Relaxed structures: FrPdO2

In FrPdO2, every O atom was replaced by S or Se. Each began in the structure of FrPdO2, and the atoms and the lattice relaxed within its symmetry.

FrPdO2 (Cmcm), relaxed in r2SCAN+D3(BJ):
{"group": "Cmcm", "cell": {"a": 5.31, "b": 12.588, "c": 5.912}, "sites": [["Fr", "4c", 0, 0.187, 0.75], ["O", "8f", 0, 0.398, 0.0044], ["Pd", "4c", 0, 0.4978, 0.75]]}

FrPdO2 (Cmcm), relaxed in HISS:
{"group": "Cmcm", "cell": {"a": 5.437, "b": 12.522, "c": 5.871}, "sites": [["Fr", "4c", 0, 0.1872, 0.75], ["O", "8f", 0, 0.3996, 0.003], ["Pd", "4c", 0, 0.4985, 0.75]]}

FrPdS2 (Cmcm), relaxed in PBEsol:
{"group": "Cmcm", "cell": {"a": 6.116, "b": 13.735, "c": 6.914}, "sites": [["Fr", "4c", 0, 0.1676, 0.75], ["Pd", "4c", 0, 0.498, 0.75], ["S", "8f", 0, 0.3905, 0.0029]]}

FrPdS2 (Cmcm), relaxed in HISS:
{"group": "Cmcm", "cell": {"a": 6.174, "b": 14.203, "c": 6.852}, "sites": [["Fr", "4c", 0, 0.1708, 0.75], ["Pd", "4c", 0, 0.4989, 0.75], ["S", "8f", 0, 0.3933, 0.0015]]}

FrPdS2 (Cmcm), relaxed in HSE06:
{"group": "Cmcm", "cell": {"a": 6.248, "b": 14.227, "c": 6.896}, "sites": [["Fr", "4c", 0, 0.1691, 0.75], ["Pd", "4c", 0, 0.499, 0.75], ["S", "8f", 0, 0.3934, 0.0014]]}

FrPdSe2 (Cmcm), relaxed in PBEsol:
{"group": "Cmcm", "cell": {"a": 6.367, "b": 13.765, "c": 7.286}, "sites": [["Fr", "4c", 0, 0.1574, 0.75], ["Pd", "4c", 0, 0.4981, 0.75], ["Se", "8f", 0, 0.3851, 0.0024]]}

FrPdSe2 (Cmcm), relaxed in r2SCAN+D3(BJ) (doubtful: it relaxed to a cell whose proportions differ from the given one's by over 8%):
{"group": "Cmcm", "cell": {"a": 6.606, "b": 13.069, "c": 7.285}, "sites": [["Fr", "4c", 0, 0.1373, 0.75], ["Pd", "4c", 0, 0.4979, 0.75], ["Se", "8f", 0, 0.377, 0.0023]]}

FrPdSe2 (Cmcm), relaxed in HISS:
{"group": "Cmcm", "cell": {"a": 6.387, "b": 14.456, "c": 7.217}, "sites": [["Fr", "4c", 0, 0.164, 0.75], ["Pd", "4c", 0, 0.4991, 0.75], ["Se", "8f", 0, 0.3895, 0.0007]]}

FrPdSe2 (Cmcm), relaxed in HSE06:
{"group": "Cmcm", "cell": {"a": 6.457, "b": 14.493, "c": 7.26}, "sites": [["Fr", "4c", 0, 0.162, 0.75], ["Pd", "4c", 0, 0.4992, 0.75], ["Se", "8f", 0, 0.3897, 0.0006]]}
